Relaxed surfaces of Sn2ZnCdAs4 (I-4)

Miller indices refer to the conventional cell with roughly a = 6.0 Å, c = 12.0 Å. A slab's termination, or an adsorbate's site, needn't be the most stable one. Unless it was free, the lattice is the bulk crystal's, which may come from another functional.

A (110) slab (12 As, 3 Cd, 6 Sn and 3 Zn atoms), relaxed in r2SCAN+rVV10 with the first 8 atoms held:
24
Lattice="7.284 0 0 -2.394 6.8793 0 0 0 25.0345" pbc="T T F"
As -0.043 2.607 11.41
Sn 0 0 11.505
Cd 2.445 3.44 11.505
As 2.414 6.063 11.599
Zn 3.642 0 13.615
As 3.65 2.467 13.624
Sn -1.197 3.44 13.615
As -1.08 6.061 13.605
As -0.203 2.802 7.034
As 2.257 6.117 7.117
Cd 6.984 0.315 7.734
Sn 2.058 3.62 7.756
Zn -1.064 3.403 9.28
Sn 3.634 0.022 9.394
As 3.828 2.647 9.356
As -1.182 5.891 9.409
As 2.509 6.077 15.599
Sn 2.44 3.464 15.745
As -0.028 2.587 15.795
Cd -2.23 6.813 15.902
Zn 5.798 3.768 17.344
Sn 3.269 0.16 17.371
As 3.616 2.703 17.963
As -1.258 6.005 18.27

A (100) slab (16 As, 4 Cd, 8 Sn and 4 Zn atoms), relaxed in r2SCAN+rVV10:
32
Lattice="5.9681 0 0 0 11.8738 0 0 0 26.4637" pbc="T T F"
As 0.859 0.791 7.531
As 5.376 10.9 7.828
Sn 2.716 6.409 8.343
Cd 3.004 11.728 8.701
Sn 0.469 8.608 8.897
Zn 0.281 2.647 9.075
As 1.475 4.526 9.98
As 4.433 1.544 10.243
As 4.299 7.63 10.158
As 1.719 10.279 10.518
Cd 5.864 6.017 11.569
Sn 2.856 3.064 11.723
Sn 0.042 11.87 11.741
Zn 3.157 8.903 11.918
As 1.572 7.483 13.134
As 4.47 4.481 13.192
As 1.412 1.546 13.33
As 4.482 10.418 13.272
Zn 5.795 2.966 14.546
Sn 2.942 5.933 14.722
Sn 0.128 9.001 14.741
Cd 3.088 0.08 14.895
As 1.266 4.342 15.945
As 4.519 7.481 16.221
As 4.653 1.693 16.306
As 1.509 10.463 16.484
Zn 2.703 8.584 17.389
Sn 2.515 2.671 17.567
Cd 5.948 5.792 17.763
Sn 0.268 0.472 18.121
As 3.576 4.963 18.636
As 2.125 6.728 18.933

A (121) slab (16 As, 4 Cd, 8 Sn and 4 Zn atoms), relaxed in r2SCAN+rVV10 with the first 12 atoms held:
32
Lattice="7.284 0 0 0.051 11.1486 0 0 0 24.5416" pbc="T T F"
As 3.576 9.525 10.541
Zn 1.248 8.764 10.842
As 2.488 2.404 11.265
Cd 7.284 1.597 11.493
As 1.24 6.476 11.766
Sn 6.087 5.58 12.144
As 0.082 10.282 12.398
Sn 4.89 9.562 12.795
As 5.97 3.157 13.145
Zn 3.642 2.396 13.446
As 4.933 7.185 13.869
Cd 2.445 6.379 14.097
As 2.148 1.671 7.344
As 1.43 4.024 7.739
Sn 0.243 0.057 8.175
As 0.529 8.705 8.385
Zn 6.517 3.962 8.752
As 5.871 1.684 9.176
Cd 5.449 8.196 9.279
Sn 3.468 0.821 9.541
As 4.98 5.588 9.73
Sn 2.447 4.718 10.11
As 3.469 0.08 14.267
Sn 1.137 10.196 14.845
As 2.531 3.857 15.017
Sn 7.294 3.273 15.439
Zn 6.641 6.858 15.671
Cd 5.242 0.312 16.022
As 1.441 7.94 16.05
As 0.31 0.889 16.639
As 6.152 4.934 17.095
Sn 3.494 5.082 17.145

A (101) slab (12 As, 3 Cd, 6 Sn and 3 Zn atoms), relaxed in r2SCAN+rVV10 with the first 10 atoms held:
24
Lattice="5.9681 0 0 -2.9841 6.6447 0 0 0 29.6723" pbc="T T F"
Cd 0 2.624 11.817
As 4.536 0.54 12.522
Zn 2.984 5.277 13.151
As 1.566 3.362 13.791
Sn 2.984 1.284 14.484
As -1.552 5.911 15.057
Sn 0 3.937 15.817
As 4.402 1.968 16.564
Cd 2.984 6.589 17.15
As 1.552 4.505 17.855
As -0.817 4.244 7.174
As 1.054 5.627 8.134
Zn 0.157 2.353 8.167
Sn 3.123 4.064 9.03
As 1.739 1.931 9.826
Sn 0.084 6.396 10.494
As -1.641 4.636 11.248
Zn 2.916 2.535 18.5
As 1.461 0.693 19.163
Sn -0.012 5.331 19.821
As -1.382 3.096 20.241
Sn 0.232 1.322 21.522
Cd 2.807 4.215 21.638
As 1.212 6.122 22.016

A (001) slab (24 As, 6 Cd, 12 Sn and 6 Zn atoms), relaxed in r2SCAN+rVV10 with the first 28 atoms held:
48
Lattice="5.9681 0 0 0 11.9362 0 0 0 32.1908" pbc="T T F"
Cd 0 0 11.582
Sn 2.984 2.984 11.582
Cd 0 5.968 11.582
Sn 2.984 8.952 11.582
As 4.402 1.432 13.127
As 1.566 4.536 13.127
As 4.402 7.4 13.127
As 1.566 10.504 13.127
Zn 2.984 0 14.55
Sn 0 2.984 14.55
Zn 2.984 5.968 14.55
Sn 0 8.952 14.55
As 1.552 1.418 15.973
As 4.416 4.55 15.973
As 1.552 7.386 15.973
As 4.416 10.518 15.973
Sn 0 0 17.518
Cd 2.984 2.984 17.518
Sn 0 5.968 17.518
Cd 2.984 8.952 17.518
As 4.55 1.552 19.064
As 1.418 4.416 19.064
As 4.55 7.52 19.064
As 1.418 10.384 19.064
Sn 2.984 0 20.487
Zn 0 2.984 20.487
Sn 2.984 5.968 20.487
Zn 0 8.952 20.487
As 5.035 0.911 7.092
As 0.832 11.051 7.099
Sn 2.923 0.034 8.5
Sn 2.165 5.297 8.752
Zn 5.489 2.5 8.854
Zn 0.297 9.492 8.87
As 1.467 7.581 9.917
As 1.465 1.615 10.044
As 4.448 4.448 9.952
As 4.392 10.432 10.066
As 1.565 7.577 21.894
As 4.471 10.4 21.907
As 1.517 1.623 21.985
As 4.533 4.433 21.998
Sn 3.755 2.269 23.268
Cd 5.642 6.438 23.289
Cd 0.406 11.568 23.295
Sn 3.011 8.987 23.601
As 5.065 8.156 25.148
As 0.945 9.818 25.136

A (211) slab (16 As, 4 Cd, 8 Sn and 4 Zn atoms), relaxed in r2SCAN+rVV10 with the first 12 atoms held:
32
Lattice="7.284 0 0 -0.051 11.1486 0 0 0 24.5041" pbc="T T F"
Zn 1.197 2.385 10.445
As 6.153 3.139 10.764
Cd 7.233 9.551 11.096
As 4.745 10.286 11.499
Sn 6.036 5.569 11.747
As 3.599 6.472 12.106
Sn 4.839 1.586 12.398
As 2.363 2.378 12.62
Zn 3.591 8.752 13.049
As 1.263 9.506 13.368
Cd 2.394 4.77 13.7
As 7.19 5.505 14.103
Sn 0.199 1.047 7.227
As 4.871 0.679 7.266
As 3.415 8.002 7.942
Cd 4.411 2.802 8.747
As 2.069 3.86 8.659
Zn 5.54 7.445 8.687
Sn 3.602 10.426 9.114
As 1.175 0.087 9.488
Sn 2.513 6.182 9.684
As 0.06 7.119 10.119
Sn 1.196 0.723 14.455
As 5.98 1.777 14.787
Sn 0.052 7.971 15.014
Zn 5.472 4.206 15.215
As 4.916 8.866 15.164
Cd 4.316 0.14 15.976
As 3.38 4.657 16.287
Sn 3.401 7.183 16.327
As 1.86 11.108 16.963
As 1.399 8.683 17.238

A (103) slab (32 As, 8 Cd, 16 Sn and 8 Zn atoms), relaxed in r2SCAN+rVV10 with the first 22 atoms held:
64
Lattice="11.1487 0 0 3.1948 11.5007 0 0 0 27.574" pbc="T T F"
As 1.465 1.08 11.715
As 3.062 6.83 11.715
Cd 4.759 4.872 12.138
Cd 6.356 10.622 12.138
As 5.554 0.082 12.634
As 7.151 5.833 12.634
Sn 8.736 3.767 12.962
Sn 10.333 9.518 12.962
As 11.166 4.703 13.283
As 12.764 10.453 13.283
Sn 1.564 2.663 13.787
Sn 3.162 8.413 13.787
As 4.013 3.454 14.217
As 5.61 9.205 14.217
Zn 5.541 1.558 14.612
Zn 7.138 7.308 14.612
As 7.821 2.411 15.014
As 9.418 8.161 15.014
Cd 9.518 0.453 15.436
Cd 11.115 6.203 15.436
As 0.761 1.414 15.933
As 2.359 7.164 15.933
As 2.373 1.019 7.627
As 3.235 6.086 7.925
Sn 10.962 0.979 8.082
As 7.762 5.704 8.108
As 9.381 11.484 8.152
Zn 5.426 5.081 8.557
Zn 7.069 10.845 8.577
Cd 9.237 3.672 8.817
As 12.426 4.883 9.033
Cd 10.852 9.659 9.171
As 13.442 10.227 9.243
Sn 3.849 8.092 9.57
Sn 2.423 2.604 9.704
As 6.292 9.026 9.995
As 4.895 3.287 10.1
Sn 6.395 1.216 10.403
Sn 7.913 6.983 10.371
As 8.848 2.104 10.933
As 10.371 7.796 10.935
Zn 11.994 5.909 11.229
Zn 10.356 0.165 11.273
Sn 5.543 10.827 16.228
Sn 3.843 5.073 16.264
As 4.772 0.325 16.649
As 6.277 6.054 16.616
Sn 7.712 3.944 17.117
Sn 9.567 9.742 17.107
As 10.24 4.566 17.347
As 12.116 10.325 17.539
Zn 11.955 2.907 17.902
Zn 2.587 8.36 18.042
As 2.819 4.215 18.536
Cd 6.764 7.85 18.452
As 4.745 9.593 18.461
Cd 4.642 1.957 18.773
Sn 10.767 6.499 18.919
Sn 8.923 0.9 19.048
As 7.11 2.753 19.416
As 9.116 8.478 19.409
Sn 2.046 0.441 19.624
As 2.113 6.373 19.646
As 11.071 1.868 20.081

A (102) slab (20 As, 5 Cd, 10 Sn and 5 Zn atoms), relaxed in r2SCAN+rVV10 with the first 8 atoms held:
40
Lattice="5.9681 0 0 0 16.8363 0 0 0 22.979" pbc="T T F"
As 4.416 6.279 11.399
Sn 0 4.165 11.494
Sn 0 8.374 11.494
As 4.55 10.564 11.496
Zn 0 12.583 11.494
As 4.536 14.592 11.503
Cd 0 16.792 11.494
As 4.402 2.061 11.58
As 4.464 10.495 6.912
As 4.104 6.368 7.028
As 4.288 1.94 7.052
As 4.325 14.742 7.146
Cd 5.466 4.194 7.667
Sn 5.561 8.28 7.756
Sn 5.625 12.609 7.794
Zn 5.509 16.832 7.777
As 1.43 0.004 9.309
Sn 3.034 2.092 9.288
As 1.548 4.259 9.346
Zn 3.088 6.201 9.3
Cd 3.091 10.427 9.278
As 1.602 8.244 9.393
Sn 2.961 14.742 9.396
As 1.519 12.544 9.543
As 1.677 0.06 13.546
As 1.422 12.546 13.518
Zn 3.035 2.128 13.632
As 1.58 4.117 13.601
Sn 2.99 14.615 13.635
Cd 3.125 6.303 13.748
As 1.431 8.344 13.692
Sn 3.017 10.446 13.677
Sn 5.635 0.01 15.124
Zn 5.493 8.387 15.241
Sn 5.565 4.285 15.251
Cd 5.515 12.439 15.348
As 4.275 2.091 15.828
As 4.317 14.765 15.902
As 4.184 10.301 15.965
As 4.431 6.353 16.099

A (116) slab (24 As, 6 Cd, 12 Sn and 6 Zn atoms), relaxed in r2SCAN+rVV10 with the first 16 atoms held:
48
Lattice="8.4402 0 0 0 13.9832 0 0 0 23.8462" pbc="T T F"
Sn 0 5.041 10.773
Cd 4.22 5.041 10.773
Sn 2.11 12.033 10.773
Zn 6.33 12.033 10.773
As 2.12 0.65 11.126
As 6.32 0.479 11.206
As 0.094 7.599 11.281
As 4.126 7.617 11.273
Cd 0 1.221 12.565
Sn 4.22 1.221 12.565
Zn 2.11 8.212 12.565
Sn 6.33 8.212 12.565
As 6.34 10.812 12.918
As 2.1 10.641 12.998
As 4.315 3.778 13.073
As 8.346 3.796 13.064
As 6.288 8.404 7.304
As 4.178 1.681 7.358
As 2.151 8.376 7.415
As 0.047 1.492 7.507
Sn 1.124 6.04 7.549
Sn 0.927 13.087 7.539
Cd 3.888 13.183 7.8
Zn 6.766 6.181 7.852
Sn 6.281 1.784 8.872
Zn 2.192 1.89 8.855
Sn 4.267 8.713 8.875
Cd 8.372 8.905 8.879
As 2.106 4.344 9.383
As 6.326 4.397 9.396
As 8.345 11.52 9.438
As 4.325 11.306 9.526
Zn 6.354 4.166 14.409
Sn 2.065 4.353 14.422
Sn 8.37 11.175 14.44
Cd 4.252 11.306 14.441
As 6.391 6.641 14.741
As 2.166 7.045 14.802
As 0.211 13.76 14.839
As 4.168 0.031 14.974
Sn 6.55 0.982 15.681
Zn 2.064 1.116 15.7
Sn 4.426 7.939 15.749
Cd 8.381 7.949 15.824
As 7.252 3.261 16.616
As 1.301 3.183 16.691
As 5.146 10.184 16.792
As 7.592 10.213 16.827

A (213) slab (20 As, 5 Cd, 10 Sn and 5 Zn atoms), relaxed in r2SCAN+rVV10 with the first 14 atoms held:
40
Lattice="7.284 0 0 2.445 13.1192 0 0 0 25.1252" pbc="T T F"
Sn 4.839 11.316 10.743
As 4.882 2.578 11.071
Sn 6.036 0.233 11.296
As 1.08 4.529 11.616
Cd 2.394 2.269 11.85
As 4.87 6.464 12.144
Zn 6.036 4.305 12.403
As 8.473 8.623 12.568
Sn 2.394 6.341 12.956
As 4.882 10.723 13.284
Sn 6.036 8.378 13.509
As 8.364 12.674 13.829
Cd 2.394 10.414 14.063
As 2.425 1.49 14.356
As 3.515 1.769 6.848
As 7.289 3.57 7.518
As 3.683 5.586 8.07
Cd 6.774 12.903 8.085
Zn 1.511 1.797 8.231
Sn 4.868 3.302 8.517
Sn 1.304 5.245 9.057
As 3.721 9.769 9.052
As 7.385 7.515 9.541
Cd 4.713 7.419 9.635
As 7.375 11.359 10.005
Zn 8.898 9.315 10.054
As 1.177 0.509 10.319
Zn 6.06 12.483 14.626
As 5.829 3.615 14.785
Sn 7.194 1.407 15.116
As 2.503 5.556 15.49
Cd 7.231 5.532 15.784
As 5.928 7.839 16.118
Sn 3.577 3.124 16.213
Zn 3.514 7.581 16.187
As 2.418 9.619 16.761
Sn 7.186 10.058 16.816
Sn 3.703 11.858 17.076
As 6.777 12.565 17.208
As 6.559 0.425 17.554
